Relaxed structures: Cd0.75Mg0.25Te/InSb on In0.75Al0.25Sb(110)

Each layer is strained to the substrate's lattice, and an alloy is one quasirandom cell.

Bulk Cd0.75Mg0.25Te, strained in its (110) plane (12 Cd, 4 Mg and 16 Te atoms), relaxed in r2SCAN+rVV10:
32
Lattice="9.1019 0 0 0 12.872 0 0 0 9.3032" pbc="T T T"
Cd -0.001 6.472 1.149
Te 2.275 11.216 1.149
Cd 0.005 0.01 1.169
Cd 4.542 0.019 1.156
Te 2.277 4.816 1.165
Te 6.823 4.819 1.165
Cd 4.549 6.475 1.152
Te 6.824 11.239 1.16
Te 0.002 1.595 3.498
Te 4.549 1.572 3.51
Cd 2.283 3.24 3.5
Cd 6.819 3.238 3.5
Te 0.001 8.015 3.511
Te 4.549 8.014 3.513
Cd 2.274 9.678 3.513
Cd 6.827 9.669 3.499
Cd 0.014 0.007 5.827
Mg 4.549 0.001 5.803
Te 2.275 4.855 5.814
Te 6.825 4.856 5.815
Mg -0.001 6.436 5.801
Mg 4.55 6.436 5.802
Te 6.806 11.271 5.819
Te 2.307 11.244 5.861
Te 0 1.606 8.148
Te 4.55 1.573 8.104
Cd 2.286 3.243 8.133
Cd 6.814 3.242 8.134
Te 0.027 8.026 8.097
Te 4.522 8.024 8.098
Cd 6.825 9.65 8.133
Mg 2.275 9.651 8.152

A superlattice of the two layers (24 Cd, 32 In, 8 Mg, 32 Sb and 32 Te atoms), relaxed in r2SCAN:
128
Lattice="9.1019 0 0 0 12.872 0 0 0 37.2542" pbc="T T T"
Cd 4.55 0.004 1.116
Cd 0 6.439 1.114
Cd 4.554 6.438 1.107
Cd 0.002 12.87 1.104
Te 6.827 4.749 1.173
Te 2.278 4.753 1.168
Te 2.277 11.182 1.185
Te 6.826 11.185 1.176
Te 0.004 1.495 3.504
Te 4.552 1.471 3.539
Cd 2.286 3.134 3.503
Cd 6.821 3.13 3.511
Te 0.001 7.901 3.538
Te 4.553 7.894 3.532
Cd 2.279 9.549 3.511
Cd 6.826 9.548 3.496
Te 2.276 4.77 5.806
Te 6.826 4.773 5.811
Mg 0.001 6.347 5.844
Mg 4.551 6.347 5.842
Te 2.309 11.145 5.845
Te 6.798 11.175 5.802
Cd 0.012 12.774 5.833
Mg 4.543 12.779 5.833
Te 0.001 1.507 8.149
Te 4.551 1.478 8.12
Cd 2.286 3.148 8.121
Cd 6.818 3.147 8.124
Te 0.03 7.94 8.119
Te 4.517 7.937 8.119
Mg 2.274 9.565 8.135
Cd 6.824 9.56 8.123
Te 2.277 11.12 10.438
Te 2.278 4.717 10.464
Te 6.825 4.723 10.463
Cd 0.002 6.375 10.472
Cd 4.55 6.376 10.472
Te 6.827 11.144 10.461
Cd 0.009 12.79 10.48
Cd 4.544 12.795 10.478
Te 0.005 1.501 12.815
Te 4.55 1.476 12.836
Cd 2.286 3.148 12.802
Cd 6.819 3.143 12.796
Te 0.002 7.914 12.842
Te 4.551 7.909 12.842
Cd 2.278 9.573 12.791
Cd 6.826 9.567 12.792
Te 2.276 4.768 15.116
Te 6.825 4.76 15.113
Mg 4.555 6.335 15.132
Mg 9.097 6.333 15.128
Te 2.31 11.155 15.136
Te 6.795 11.171 15.116
Cd 0.003 12.77 15.136
Mg 4.549 12.782 15.127
Te 4.551 1.52 17.414
Te 0.001 1.551 17.444
Te 0.009 7.965 17.41
Te 4.535 7.96 17.418
Mg 2.273 9.582 17.42
Cd 2.287 3.225 17.492
Cd 6.815 3.223 17.495
Cd 6.821 9.651 17.505
Sb 2.277 4.853 19.744
Sb 6.823 4.862 19.738
Sb 2.273 11.242 19.673
Sb 6.827 11.297 19.741
In 0.023 0.01 19.856
In 4.526 0.006 19.85
In 0.003 6.466 19.859
In 4.547 6.47 19.87
Sb 0.001 1.7 22.101
Sb 4.547 1.7 22.094
In 2.274 3.343 22.104
In 6.826 3.341 22.091
Sb 0.004 8.151 22.106
Sb 4.544 8.156 22.113
In 2.273 9.807 22.077
In 6.827 9.786 22.099
In 4.551 0.112 24.422
In 9.1 0.114 24.428
Sb 2.275 4.91 24.442
Sb 6.825 4.906 24.433
In 4.551 6.546 24.424
In 9.1 6.545 24.421
Sb 2.274 11.35 24.433
Sb 6.826 11.348 24.441
Sb 4.551 1.693 26.754
Sb 9.101 1.696 26.757
In 2.275 3.329 26.77
In 6.825 3.33 26.767
Sb 4.551 8.128 26.755
Sb 9.1 8.128 26.753
In 2.275 9.763 26.76
In 6.826 9.764 26.767
In 0 0.11 29.083
In 4.55 0.11 29.082
Sb 2.275 4.913 29.096
Sb 6.826 4.913 29.095
In 0 6.548 29.084
In 4.55 6.548 29.084
Sb 2.275 11.345 29.091
Sb 6.826 11.347 29.095
Sb 0 1.694 31.41
Sb 4.55 1.693 31.412
In 2.276 3.331 31.426
In 6.826 3.331 31.426
Sb 0 8.129 31.413
Sb 4.551 8.13 31.413
In 2.275 9.767 31.426
In 6.826 9.766 31.426
Sb 2.275 4.927 33.747
Sb 6.826 4.927 33.748
Sb 2.275 11.362 33.749
Sb 6.827 11.363 33.746
In 0 0.132 33.752
In 4.551 0.132 33.757
In 0 6.569 33.758
In 4.551 6.569 33.757
In 2.276 3.245 35.997
In 6.827 3.244 35.999
In 2.275 9.683 36.003
In 6.827 9.685 35.999
Sb 0.001 1.635 36.115
Sb 4.551 1.635 36.121
Sb -0.001 8.073 36.123
Sb 4.552 8.075 36.119
